Relaxed point defects in Na6Mg3Si4Se12 (P2)

Each is one defect in a periodic cell, named by the atoms that it adds and removes. Nearby atoms may have rearranged, and its site needn't be the most stable one. Unless it was free, the lattice is the bulk crystal's, which may come from another functional.

Na in place of one Si atom (Mg9Na19Se36Si11, charge +2, atomic moments summing to 0.6 μB), loosely relaxed in r2SCAN+rVV10:
75
Lattice="0 -11.5751 0 -8.8846 0 7.4673 -11.1352 0 -7.4909" pbc="T T T"
Se -11.204 -11.159 -6.128
Se -9.841 -2.147 -5.812
Se -9.93 -5.724 -5.703
Na -12.255 -9.454 -3.791
Na -12.222 -5.734 -3.772
Na -12.119 -1.987 -3.848
Na -8.731 -0.271 -3.84
Na -8.768 -7.665 -3.709
Na -8.732 -3.767 -3.733
Se -14.425 -9.719 -1.952
Se -11.124 -11.528 -1.865
Se -7.842 -9.773 -1.906
Se -10.95 -7.689 -1.85
Se -14.47 -5.627 -1.864
Se -4.458 -11.498 -1.764
Se -17.652 -7.665 -1.847
Se -4.321 -7.613 -1.827
Se -7.763 -5.661 -1.804
Se -17.787 -3.816 -1.781
Se -11.097 -3.845 -1.754
Se -4.45 -3.79 -1.76
Se -14.423 -1.919 -1.753
Se -7.764 -1.951 -1.668
Se -17.843 -11.435 -1.465
Si -13.313 -11.564 -1.221
Si -9.942 -5.751 -1.185
Si -16.642 -5.711 -1.214
Si -3.298 -5.671 -1.171
Si -6.663 -0.007 -1.199
Mg -16.367 -9.511 -0.236
Mg -3.418 -9.528 -0.103
Na -13.283 -7.661 -0.061
Mg -3.395 -1.856 -0.066
Mg -9.941 -9.606 -0.037
Na -6.655 -7.718 -0.027
Mg -13.301 -3.885 -0.039
Mg -19.941 -3.848 -0.02
Mg -6.641 -3.849 -0.021
Mg -16.646 -1.954 0.011
Mg -9.959 -1.893 -0.009
Si -6.674 -11.568 1.078
Si -13.299 -11.545 1.061
Si -16.649 -5.741 1.065
Si -9.98 -5.72 1.1
Si -3.321 -5.707 1.111
Se -15.538 -11.478 1.567
Se -8.882 -11.514 1.644
Se -12.23 -1.917 1.574
Se -5.55 -1.908 1.621
Se -2.433 -11.362 1.653
Se -12.133 -9.727 1.733
Se -15.707 -7.737 1.692
Se -2.299 -7.649 1.727
Se -12.151 -5.624 1.747
Se -15.454 -3.884 1.669
Se -8.844 -3.819 1.678
Se -2.174 -3.799 1.672
Se -5.522 -9.749 1.796
Se -8.976 -7.661 1.754
Se -5.488 -5.647 1.757
Na -4.433 -7.713 3.647
Na -14.392 -9.555 3.672
Na -7.8 -9.584 3.732
Na -11.096 -7.674 3.699
Na -14.381 -5.683 3.679
Na -7.754 -5.677 3.698
Na -4.481 -3.69 3.686
Na -11.079 -3.59 3.706
Na -11.077 -0.112 3.717
Na -4.652 -0.112 3.833
Se -10.015 -5.554 5.629
Se -10.053 -9.695 5.717
Se -9.941 -1.825 5.986
Si -8.919 -11.462 6.499
Na -8.874 -7.589 7.376

Na in place of one Si atom (Mg9Na19Se36Si11, charge -2, atomic moments summing to 0.6 μB), loosely relaxed in r2SCAN+rVV10:
75
Lattice="0 -11.5751 0 -8.8846 0 7.4673 -11.1352 0 -7.4909" pbc="T T T"
Se -10.031 -1.9 -5.959
Se -9.993 -9.765 -5.913
Se -9.934 -5.635 -5.739
Na -12.189 -9.699 -4.013
Na -8.983 -7.863 -4.007
Na -12.174 -1.826 -4
Na -8.943 -0.044 -4.001
Na -8.832 -3.609 -3.92
Na -12.226 -5.794 -3.817
Se -14.429 -9.72 -1.864
Se -7.865 -9.744 -1.894
Se -17.662 -7.657 -1.868
Se -10.982 -7.698 -1.865
Se -14.477 -5.624 -1.871
Se -7.813 -5.642 -1.879
Se -11.11 -11.55 -1.785
Se -4.503 -11.514 -1.801
Se -4.369 -7.642 -1.814
Se -11.13 -3.858 -1.775
Se -17.797 -3.836 -1.81
Se -4.483 -3.826 -1.748
Se -14.365 -1.925 -1.746
Se -7.816 -1.93 -1.73
Se -17.813 -11.557 -1.507
Si -13.321 -11.549 -1.171
Si -9.966 -5.765 -1.212
Si -16.663 -5.723 -1.222
Si -3.343 -5.716 -1.156
Si -6.693 -0.001 -1.223
Na -6.689 -7.711 -0.056
Mg -6.663 -3.846 -0.08
Mg -16.771 -9.695 -0.001
Mg -3.254 -9.711 -0.027
Mg -9.961 -9.63 -0.044
Na -13.308 -7.698 -0.048
Mg -13.321 -3.863 -0.04
Mg -16.768 -1.853 -0.021
Mg -9.977 -1.894 -0.036
Mg -3.266 -1.804 -0.018
Si -3.378 -5.751 1.133
Si -16.649 -5.72 1.061
Si -10.004 -5.745 1.083
Si -13.274 -0.01 1.115
Si -6.687 0 1.059
Se -8.899 -11.543 1.63
Se -2.214 -11.546 1.566
Se -8.848 -3.851 1.648
Se -15.488 -3.821 1.623
Se -12.17 -1.947 1.604
Se -5.593 -1.932 1.57
Se -15.458 -11.537 1.708
Se -15.605 -7.634 1.719
Se -12.159 -5.628 1.748
Se -2.237 -3.873 1.746
Se -12.094 -9.758 1.777
Se -5.6 -9.733 1.775
Se -9.003 -7.679 1.758
Se -2.369 -7.672 1.779
Se -5.56 -5.653 1.753
Na -14.41 -9.544 3.677
Na -4.462 -7.776 3.694
Na -14.405 -5.687 3.673
Na -7.798 -5.728 3.735
Na -4.537 -3.652 3.687
Na -4.518 -0.06 3.726
Na -11.004 -3.558 3.84
Na -10.963 -7.872 3.926
Na -10.918 -0.106 3.921
Na -7.817 -9.843 3.974
Se -10.049 -5.636 5.683
Se -10.014 -9.782 5.891
Se -9.976 -1.876 6.017
Si -8.866 -11.532 7.424
Mg -8.864 -3.741 7.45
Na -8.868 -7.698 7.451

Na in place of one Se atom (Mg9Na19Se35Si12, charge +1), relaxed in r2SCAN+rVV10:
75
Lattice="0 -11.5751 0 -8.8846 0 7.4673 -11.1352 0 -7.4909" pbc="T T T"
Si -11.095 -0.003 -6.4
Se -9.937 -1.916 -5.898
Se -9.869 -9.78 -5.731
Se -10.017 -5.661 -5.737
Na -8.909 -7.732 -3.775
Na -12.277 -5.711 -3.766
Na -9.028 -3.697 -3.786
Na -15.548 -3.641 -3.777
Na -15.508 -0.116 -3.753
Na -12.282 -9.615 -3.707
Na -9.133 -0.11 -3.649
Se -7.842 -9.753 -1.884
Se -17.77 -7.608 -1.913
Se -7.846 -5.62 -1.863
Se -17.803 -11.519 -1.761
Se -4.453 -11.549 -1.77
Se -11.02 -7.666 -1.847
Se -4.329 -7.694 -1.812
Se -14.532 -5.637 -1.831
Se -11.175 -3.815 -1.768
Se -7.756 -1.92 -1.756
Se -14.575 -9.744 -1.722
Se -4.47 -3.856 -1.733
Se -11.272 -11.526 -1.585
Se -14.506 -1.918 -1.566
Si -6.672 -11.555 -1.186
Si -3.309 -5.762 -1.182
Si -16.703 -5.713 -1.21
Si -10.024 -5.719 -1.203
Si -13.47 -11.559 -0.862
Mg -16.83 -2.045 -0.268
Mg -16.839 -9.441 -0.248
Na -6.683 -7.705 -0.055
Mg -10.078 -9.639 0.001
Mg -3.3 -9.625 -0.024
Na -13.322 -7.702 -0.022
Na -0.04 -7.707 -0.017
Mg -6.676 -3.88 -0.028
Mg -13.328 -3.836 -0.015
Mg -10.075 -1.887 -0.016
Mg -3.315 -1.889 -0.004
Si -16.74 -5.754 1.077
Si -10.018 -5.721 1.076
Si -3.335 -5.731 1.103
Si -6.648 -0.019 1.089
Si -13.618 -11.541 1.443
Se -8.858 -11.542 1.638
Se -15.594 -3.834 1.645
Se -8.866 -3.815 1.633
Se -5.542 -1.945 1.594
Se -2.164 -11.518 1.681
Se -15.715 -7.701 1.691
Se -9.001 -7.655 1.72
Se -2.188 -3.832 1.684
Se -12.249 -1.923 1.658
Se -5.474 -9.769 1.753
Se -12.16 -9.723 1.776
Se -2.335 -7.677 1.768
Se -12.187 -5.627 1.755
Se -5.503 -5.648 1.756
Na -7.784 -9.589 3.64
Na -7.806 -5.69 3.616
Na -11.037 -0.077 3.643
Na -14.396 -9.547 3.68
Na -11.126 -7.768 3.652
Na -4.438 -7.757 3.717
Na -14.457 -5.793 3.679
Na -11.03 -3.662 3.671
Na -14.401 -2.006 3.687
Se -10.033 -9.741 5.627
Se -10.039 -5.657 5.62
Se -6.759 -3.864 5.644
Se -9.997 -1.934 5.796
Si -8.887 -0.004 6.287
Mg -8.916 -3.873 7.433

Na in place of one Se atom (Mg9Na19Se35Si12, charge +3), relaxed in r2SCAN+rVV10:
75
Lattice="0 -11.5751 0 -8.8846 0 7.4673 -11.1352 0 -7.4909" pbc="T T T"
Si -11.133 -0.024 -6.341
Se -9.988 -1.943 -5.831
Se -10.009 -5.679 -5.702
Se -9.898 -9.813 -5.646
Na -8.939 -7.726 -3.775
Na -12.284 -5.689 -3.756
Na -9.011 -3.742 -3.783
Na -12.338 -9.511 -3.735
Na -5.525 -9.449 -3.701
Na -9.234 -0.16 -3.565
Se -7.863 -9.77 -1.912
Se -7.848 -5.647 -1.863
Se -4.486 -11.558 -1.826
Se -14.68 -9.708 -1.766
Se -11.022 -7.697 -1.778
Se -4.286 -7.709 -1.81
Se -14.556 -5.661 -1.849
Se -7.754 -1.957 -1.784
Se -17.816 -11.532 -1.689
Se -4.435 -3.874 -1.722
Se -11.168 -3.826 -1.716
Se -14.613 -2 -1.605
Se -11.346 -11.561 -1.352
Si -3.284 -5.777 -1.155
Si -16.727 -5.731 -1.2
Si -10.009 -5.74 -1.171
Si -6.687 -0.002 -1.214
Si -13.76 -0.02 -1.075
Mg -16.983 -9.407 -0.195
Mg -16.962 -2.107 -0.244
Na -6.639 -7.706 -0.083
Mg -13.35 -3.961 -0.051
Mg -3.298 -9.626 0.004
Mg -9.852 -9.473 0.016
Na -13.349 -7.667 -0.017
Na -0.061 -7.714 0.045
Mg -6.63 -3.929 -0.047
Mg -0.066 -3.898 0.025
Mg -9.882 -2.077 0.014
Mg -3.319 -1.904 0.026
Si -12.548 -11.557 0.8
Si -16.745 -5.771 1.087
Si -9.989 -5.731 1.106
Si -3.334 -5.739 1.125
Si -6.666 -0.031 1.056
Se -8.895 -11.554 1.579
Se -15.573 -3.845 1.621
Se -5.58 -1.96 1.572
Se -2.2 -11.523 1.735
Se -5.522 -9.776 1.734
Se -15.715 -7.725 1.694
Se -5.514 -5.672 1.735
Se -8.795 -3.858 1.674
Se -2.211 -3.835 1.727
Se -12.209 -1.994 1.705
Se -2.353 -7.687 1.802
Se -8.935 -7.645 1.759
Se -12.153 -5.616 1.811
Se -12.141 -9.678 1.854
Na -4.536 -7.726 3.647
Na -7.766 -5.728 3.645
Na -7.792 -9.647 3.677
Na -14.441 -5.809 3.707
Na -4.504 -3.696 3.661
Na -4.509 -0.156 3.661
Na -10.979 -0.105 3.748
Na -10.989 -7.708 3.772
Na -10.889 -3.71 3.755
Na -14.353 -2.134 3.762
Se -6.669 -7.62 5.594
Se -10.029 -9.752 5.677
Se -10.005 -5.676 5.678
Se -6.796 -3.893 5.652
Se -10.006 -1.945 5.847
Si -8.903 -0.018 6.349

Na in place of one Se atom (Mg9Na19Se35Si12, charge -1), relaxed in r2SCAN+rVV10:
75
Lattice="0 -11.5751 0 -8.8846 0 7.4673 -11.1352 0 -7.4909" pbc="T T T"
Na -11.138 -7.715 -7.475
Mg -11.105 -3.955 -7.45
Si -11.195 -0.054 -6.384
Se -10.066 -1.949 -5.873
Se -10.036 -9.832 -5.707
Se -10.032 -5.722 -5.732
Na -8.859 -7.76 -3.859
Na -8.897 -3.789 -3.891
Na -12.205 -5.696 -3.773
Na -15.491 -0.149 -3.788
Na -12.26 -9.646 -3.74
Na -15.549 -7.668 -3.667
Na -15.59 -3.721 -3.684
Na -9.104 -0.146 -3.726
Se -14.506 -9.774 -1.876
Se -7.837 -9.768 -1.87
Se -4.46 -11.558 -1.757
Se -10.982 -7.671 -1.839
Se -4.372 -7.704 -1.826
Se -17.717 -7.581 -1.805
Se -7.832 -5.635 -1.789
Se -11.134 -3.813 -1.768
Se -17.846 -0.012 -1.791
Se -14.497 -5.623 -1.695
Se -17.834 -3.963 -1.668
Se -4.496 -3.868 -1.741
Se -14.431 -1.884 -1.706
Se -7.754 -1.934 -1.741
Se -11.205 -11.52 -1.618
Si -6.678 -11.57 -1.166
Si -3.34 -5.779 -1.187
Si -10.022 -5.715 -1.176
Si -13.424 -11.555 -0.926
Si -16.616 -5.764 -0.824
Mg -16.813 -9.567 -0.347
Mg -16.789 -2.013 -0.253
Mg -10.042 -1.882 -0.05
Mg -10.043 -9.639 -0.025
Mg -3.318 -9.618 -0.026
Na -13.386 -7.764 0.016
Na -6.696 -7.718 -0.039
Mg -6.707 -3.895 -0.008
Mg -3.326 -1.935 -0.012
Mg -13.427 -3.737 0.052
Si -10.045 -5.719 1.108
Si -3.362 -5.745 1.101
Si -6.64 -0.023 1.111
Si -13.55 -11.529 1.415
Si -16.513 -5.892 1.539
Se -2.283 -11.559 1.615
Se -15.762 -8.349 1.568
Se -15.587 -3.298 1.569
Se -5.56 -1.971 1.611
Se -12.124 -1.893 1.603
Se -8.834 -11.534 1.657
Se -12.046 -9.728 1.731
Se -2.232 -3.853 1.694
Se -8.872 -3.828 1.677
Se -5.487 -9.76 1.777
Se -2.375 -7.689 1.768
Se -8.992 -7.634 1.765
Se -5.528 -5.666 1.765
Se -12.222 -5.633 1.78
Na -14.367 -9.622 3.621
Na -11.169 -7.771 3.643
Na -14.542 -5.736 3.63
Na -14.342 -1.905 3.63
Na -11.024 -0.091 3.633
Na -7.767 -9.541 3.702
Na -7.757 -5.682 3.72
Na -11.066 -3.681 3.656
Se -10.043 -9.76 5.627
Se -10.071 -5.681 5.622
Se -10.014 -1.987 5.778
Si -8.933 -0.049 6.301

Na in place of one Se atom (Mg9Na19Se35Si12, charge -3), relaxed in r2SCAN+rVV10:
75
Lattice="0 -11.5751 0 -8.8846 0 7.4673 -11.1352 0 -7.4909" pbc="T T T"
Na -11.104 -7.684 -7.437
Mg -11.091 -3.928 -7.402
Si -11.139 -0.048 -6.351
Se -10 -1.936 -5.83
Se -9.976 -9.816 -5.7
Se -10.02 -5.693 -5.688
Na -8.877 -7.758 -3.771
Na -12.228 -5.678 -3.768
Na -8.905 -3.766 -3.789
Na -12.219 -9.637 -3.729
Na -15.58 -7.687 -3.722
Na -5.693 -5.783 -3.744
Na -8.947 -0.081 -3.693
Se -14.533 -9.78 -1.905
Si -6.726 -11.541 -1.764
Se -4.377 -7.707 -1.813
Se -17.703 -7.591 -1.778
Se -11.138 -7.616 -1.817
Se -4.524 -3.872 -1.768
Se -11.252 -11.533 -1.667
Se -4.006 -11.543 -1.705
Se -8.096 -9.554 -1.716
Se -7.909 -5.684 -1.727
Se -14.513 -5.627 -1.69
Se -11.237 -3.847 -1.702
Se -14.461 -1.902 -1.735
Se -17.757 -0.036 -1.729
Se -17.832 -3.99 -1.625
Se -8.012 -2.095 -1.632
Si -3.374 -5.767 -1.189
Si -10.103 -5.731 -1.111
Si -13.438 -11.569 -0.966
Si -16.603 -5.783 -0.793
Mg -16.781 -9.565 -0.308
Mg -16.754 -2.04 -0.224
Mg -3.27 -9.69 -0.063
Mg -3.285 -1.855 -0.082
Mg -10.055 -9.679 -0.017
Na -13.406 -7.768 0.039
Na -6.74 -7.719 -0.004
Mg -6.807 -3.83 -0.023
Mg -10.053 -1.858 -0.039
Mg -13.417 -3.75 0.069
Si -6.615 -0.01 0.612
Si -3.378 -5.735 1.1
Si -10.085 -5.734 1.183
Si -13.568 -11.536 1.377
Se -5.553 -1.919 1.418
Se -8.748 -11.557 1.514
Se -5.475 -9.808 1.58
Se -15.735 -8.346 1.616
Si -16.496 -5.88 1.582
Se -15.552 -3.302 1.606
Se -12.13 -1.881 1.604
Se -2.194 -11.554 1.706
Se -12.062 -9.741 1.722
Se -2.249 -3.838 1.695
Se -2.368 -7.675 1.763
Se -12.27 -5.648 1.846
Se -5.541 -5.648 1.781
Se -8.921 -3.861 1.781
Se -9.031 -7.637 1.852
Na -7.67 -9.689 3.557
Na -10.928 -0.063 3.629
Na -4.443 -0.142 3.602
Na -14.405 -9.769 3.69
Na -11.195 -7.823 3.691
Na -11.14 -3.65 3.706
Na -14.404 -1.741 3.706
Na -7.798 -5.72 3.761
Na -4.522 -3.695 3.761
Se -9.804 -9.702 5.605
Se -10.086 -5.669 5.665
Se -9.851 -2.029 5.793
Si -8.854 -0.049 6.326

Na in place of one Se atom (Mg9Na19Se35Si12, charge -2, atomic moments summing to 0.5 μB), relaxed in r2SCAN+rVV10:
75
Lattice="0 -11.5751 0 -8.8846 0 7.4673 -11.1352 0 -7.4909" pbc="T T T"
Na -11.111 -7.71 -7.445
Mg -11.102 -3.939 -7.421
Si -11.158 -0.054 -6.363
Se -10.026 -1.945 -5.845
Se -9.992 -9.83 -5.696
Se -10.027 -5.708 -5.705
Na -8.861 -7.757 -3.808
Na -5.677 -5.754 -3.795
Na -12.221 -5.685 -3.767
Na -8.894 -3.78 -3.833
Na -12.246 -9.646 -3.738
Na -15.563 -7.672 -3.696
Na -8.994 -0.11 -3.695
Se -14.525 -9.779 -1.89
Se -7.967 -9.631 -1.788
Se -4.373 -7.703 -1.822
Se -17.71 -7.593 -1.792
Se -11.066 -7.645 -1.821
Se -7.873 -5.668 -1.752
Se -4.513 -3.868 -1.758
Se -17.797 -0.027 -1.762
Se -4.226 -11.547 -1.726
Se -14.508 -5.624 -1.691
Se -11.187 -3.831 -1.726
Se -7.893 -2.041 -1.685
Se -14.449 -1.893 -1.718
Se -11.231 -11.527 -1.644
Se -17.834 -3.978 -1.64
Si -6.678 -11.563 -1.509
Si -3.358 -5.77 -1.187
Si -10.064 -5.726 -1.137
Si -13.434 -11.562 -0.945
Si -16.613 -5.778 -0.807
Mg -16.799 -9.57 -0.323
Mg -16.769 -2.028 -0.234
Mg -3.311 -1.89 -0.051
Mg -10.038 -9.658 -0.035
Mg -3.296 -9.653 -0.049
Na -13.402 -7.761 0.032
Na -6.714 -7.715 -0.009
Mg -6.759 -3.866 -0.012
Mg -10.038 -1.869 -0.049
Mg -13.418 -3.744 0.065
Si -6.621 -0.014 0.825
Si -3.372 -5.736 1.102
Si -10.064 -5.728 1.151
Si -13.556 -11.528 1.398
Se -5.559 -1.943 1.497
Se -8.785 -11.545 1.559
Se -15.746 -8.345 1.592
Si -16.508 -5.892 1.562
Se -15.563 -3.297 1.592
Se -12.124 -1.883 1.605
Se -2.232 -11.553 1.656
Se -5.479 -9.785 1.661
Se -12.054 -9.729 1.719
Se -8.898 -3.846 1.735
Se -2.243 -3.841 1.698
Se -2.372 -7.679 1.765
Se -9.013 -7.638 1.811
Se -5.537 -5.653 1.778
Se -12.246 -5.641 1.815
Na -7.716 -9.632 3.617
Na -10.983 -0.068 3.621
Na -4.407 -0.144 3.644
Na -14.408 -9.706 3.669
Na -11.183 -7.802 3.66
Na -11.114 -3.666 3.681
Na -14.392 -1.801 3.671
Na -7.786 -5.707 3.751
Na -4.501 -3.704 3.783
Se -9.927 -9.736 5.62
Se -10.078 -5.679 5.65
Se -9.939 -2.002 5.788
Si -8.887 -0.051 6.318

Mg in place of one Si atom (Mg10Na18Se36Si11, charge +2), relaxed in r2SCAN+rVV10:
75
Lattice="0 -11.5751 0 -8.8846 0 7.4673 -11.1352 0 -7.4909" pbc="T T T"
Na -11.104 -7.754 -7.327
Se -9.828 -1.954 -6.256
Se -9.885 -5.458 -5.669
Se -9.972 -9.591 -5.295
Mg -11.169 -0.165 -4.864
Na -8.364 -11.519 -3.793
Na -12.186 -5.637 -3.804
Na -8.831 -7.668 -3.67
Na -8.652 -3.653 -3.745
Na -12.324 -9.125 -3.602
Se -11.213 -0.018 -2.178
Se -14.673 -9.884 -1.963
Se -14.483 -5.738 -1.877
Se -4.44 -11.543 -1.776
Se -7.728 -9.685 -1.777
Se -4.364 -7.695 -1.845
Se -7.77 -5.642 -1.788
Se -17.759 -3.911 -1.761
Se -4.539 -3.907 -1.793
Se -11.053 -3.824 -1.8
Se -14.396 -2.047 -1.848
Se -17.702 -7.788 -1.689
Se -10.953 -7.643 -1.722
Se -7.746 -1.902 -1.696
Si -13.365 -0.054 -1.395
Si -6.621 -11.56 -1.154
Si -16.638 -5.826 -1.158
Si -3.345 -5.764 -1.185
Si -9.935 -5.703 -1.139
Se -18.478 -0.266 -0.512
Mg -3.454 -9.531 -0.115
Na -13.385 -7.785 -0.107
Mg -13.205 -3.964 -0.127
Mg -16.294 -2.241 -0.053
Mg -3.481 -2.073 -0.142
Mg -9.906 -1.958 -0.055
Mg -9.844 -9.504 -0.027
Na -6.624 -7.678 0.019
Mg -6.693 -3.896 -0.006
Mg -16.88 -9.526 0.453
Si -13.234 -0.04 0.89
Si -3.353 -5.75 1.097
Si -16.606 -5.736 1.122
Si -9.967 -5.702 1.134
Si -6.647 -0.036 1.106
Se -2.082 -0.022 1.126
Se -12.158 -1.956 1.454
Se -15.449 -0.054 1.492
Se -8.875 -11.516 1.594
Se -12.115 -9.787 1.61
Se -2.182 -3.851 1.634
Se -5.578 -1.984 1.625
Se -2.378 -7.703 1.728
Se -12.156 -5.7 1.716
Se -15.342 -3.916 1.693
Se -8.846 -3.806 1.742
Se -5.475 -9.804 1.817
Se -15.586 -7.648 1.824
Se -8.948 -7.641 1.793
Se -5.511 -5.662 1.779
Na -4.291 -0.227 3.531
Na -14.331 -9.641 3.631
Na -7.794 -9.547 3.637
Na -11.156 -7.77 3.631
Na -11.236 -3.722 3.622
Na -11.067 -0.165 3.599
Na -4.506 -7.767 3.714
Na -14.403 -5.786 3.718
Na -7.772 -5.704 3.732
Na -4.458 -3.76 3.676
Se -9.971 -9.772 5.619
Se -10.056 -5.738 5.613
Se -10.147 -2.072 5.734
Si -9.647 -0.115 6.684
Mg -8.909 -3.984 7.308

Mg in place of one Si atom (Mg10Na18Se36Si11, charge +4), loosely relaxed in r2SCAN+rVV10:
75
Lattice="0 -11.5751 0 -8.8846 0 7.4673 -11.1352 0 -7.4909" pbc="T T T"
Se -11.01 -10.991 -6.044
Mg -12.248 -1.764 -5.924
Se -9.818 -2.642 -5.788
Se -9.849 -5.093 -5.699
Na -15.545 -7.729 -3.774
Na -15.476 -3.722 -3.811
Na -12.198 -5.69 -3.652
Na -8.867 -0.269 -3.665
Na -12.248 -9.42 -3.578
Na -15.746 -0.211 -3.575
Na -8.739 -7.668 -3.471
Na -8.347 -3.665 -3.537
Se -14.463 -9.754 -1.882
Se -4.36 -7.66 -1.851
Se -14.452 -5.684 -1.854
Se -17.735 -3.792 -1.883
Se -4.483 -11.433 -1.795
Se -7.861 -9.763 -1.819
Se -17.687 -7.644 -1.77
Se -10.969 -7.617 -1.796
Se -4.536 -3.867 -1.823
Se -11.015 -3.775 -1.781
Se -11.103 -11.49 -1.721
Se -7.737 -5.683 -1.702
Se -14.354 -1.963 -1.746
Se -7.743 -1.91 -1.548
Se -17.858 -11.519 -1.436
Si -16.621 -5.695 -1.251
Si -3.36 -5.719 -1.203
Si -13.307 -0.016 -1.169
Si -6.666 -11.537 -1.125
Si -9.942 -5.681 -1.129
Mg -3.79 -1.875 -0.329
Mg -16.411 -9.551 -0.2
Mg -3.403 -9.504 -0.141
Mg -13.159 -3.867 -0.106
Mg -16.47 -2.007 -0.075
Mg -10.006 -9.611 0.019
Na -6.655 -7.769 0.036
Na -13.321 -7.679 -0.014
Mg -9.985 -1.86 0.038
Mg -6.727 -3.896 0.076
Si -16.529 -5.59 1.021
Si -3.362 -5.8 1.078
Si -9.984 -5.718 1.147
Si -13.365 0.001 1.111
Si -6.628 -0.014 1.15
Se -15.637 -11.511 1.604
Se -5.516 -1.966 1.64
Se -12.236 -1.9 1.643
Se -8.819 -11.498 1.747
Se -2.267 -7.674 1.72
Se -12.171 -5.63 1.743
Se -15.298 -3.826 1.661
Se -2.336 -11.111 1.823
Se -12.238 -9.727 1.782
Se -15.984 -7.675 1.76
Se -8.996 -7.684 1.771
Se -5.484 -5.694 1.79
Se -2.097 -4.013 1.755
Se -8.872 -3.811 1.767
Se -5.335 -9.85 1.872
Na -14.508 -9.585 3.649
Na -11.159 -7.74 3.619
Na -7.76 -9.542 3.723
Na -14.405 -5.804 3.654
Na -7.755 -5.73 3.653
Na -11.167 -3.631 3.682
Na -11.067 -0.067 3.678
Se -10.088 -5.65 5.516
Se -10.044 -9.711 5.703
Se -10.064 -1.768 6.283
Si -8.887 -11.385 6.597
Mg -8.827 -3.988 7.027
Na -8.948 -7.598 7.329

Mg in place of one Si atom (Mg10Na18Se36Si11, charge -4), relaxed in r2SCAN+rVV10:
75
Lattice="0 -11.5751 0 -8.8846 0 7.4673 -11.1352 0 -7.4909" pbc="T T T"
Na -11.146 -7.87 -7.429
Mg -11.085 -3.824 -7.444
Mg -11.214 -0.071 -6.014
Se -9.89 -2.138 -5.795
Se -9.967 -5.76 -5.69
Se -9.848 -9.634 -5.55
Na -12.23 -5.739 -3.759
Na -8.884 -3.714 -3.764
Na -8.77 -0.102 -3.808
Na -12.284 -9.691 -3.658
Na -15.604 -7.843 -3.673
Na -8.862 -7.794 -3.747
Na -5.572 -5.742 -3.718
Na -15.584 -3.667 -3.702
Na -15.586 -0.076 -3.646
Se -17.877 -11.559 -1.769
Se -7.598 -9.689 -1.842
Se -17.808 -7.652 -1.815
Se -10.986 -7.676 -1.795
Se -4.362 -7.689 -1.796
Se -14.546 -5.727 -1.824
Se -7.838 -5.642 -1.773
Se -17.899 -3.918 -1.764
Se -11.162 -3.844 -1.771
Se -14.721 -9.608 -1.664
Se -4.476 -3.878 -1.705
Se -7.684 -1.982 -1.667
Si -13.317 -0.093 -1.746
Se -4.441 -0.02 -1.734
Se -10.674 -11.446 -1.63
Se -14.763 -2.124 -1.523
Si -10.031 -5.723 -1.16
Si -16.728 -5.771 -1.145
Si -3.327 -5.768 -1.136
Si -6.629 -0.022 -1.132
Mg -13.448 -3.84 -0.055
Mg -9.979 -1.811 -0.084
Mg -9.919 -9.675 0.016
Mg -3.309 -9.728 -0.021
Na -13.351 -7.746 -0.032
Na -6.644 -7.673 0.001
Mg -6.652 -3.845 0.006
Mg -16.793 -1.843 0.027
Mg -16.763 -9.734 0.055
Mg -3.276 -1.824 0.051
Si -13.297 -0.038 0.631
Si -3.338 -5.752 1.15
Si -10.019 -5.727 1.121
Si -16.666 -5.778 1.151
Si -6.661 -0.025 1.152
Se -12.209 -1.943 1.451
Se -12.15 -9.83 1.621
Se -15.429 -0.009 1.571
Se -2.532 -11.501 1.722
Se -2.197 -3.864 1.743
Se -8.864 -3.846 1.71
Se -5.595 -1.978 1.659
Se -8.841 -11.572 1.765
Se -5.626 -9.702 1.8
Se -15.588 -7.656 1.818
Se -8.983 -7.66 1.764
Se -2.372 -7.699 1.813
Se -12.181 -5.669 1.787
Se -5.518 -5.646 1.8
Se -15.504 -3.927 1.776
Na -14.361 -9.722 3.572
Na -11.16 -0.174 3.649
Na -11.144 -7.818 3.673
Na -7.806 -5.731 3.743
Na -11.148 -3.653 3.695
Na -7.804 -9.652 3.807
Se -10.134 -9.774 5.556
Se -10.052 -5.699 5.695
Se -10.052 -1.996 5.781
Si -8.952 -0.019 6.461
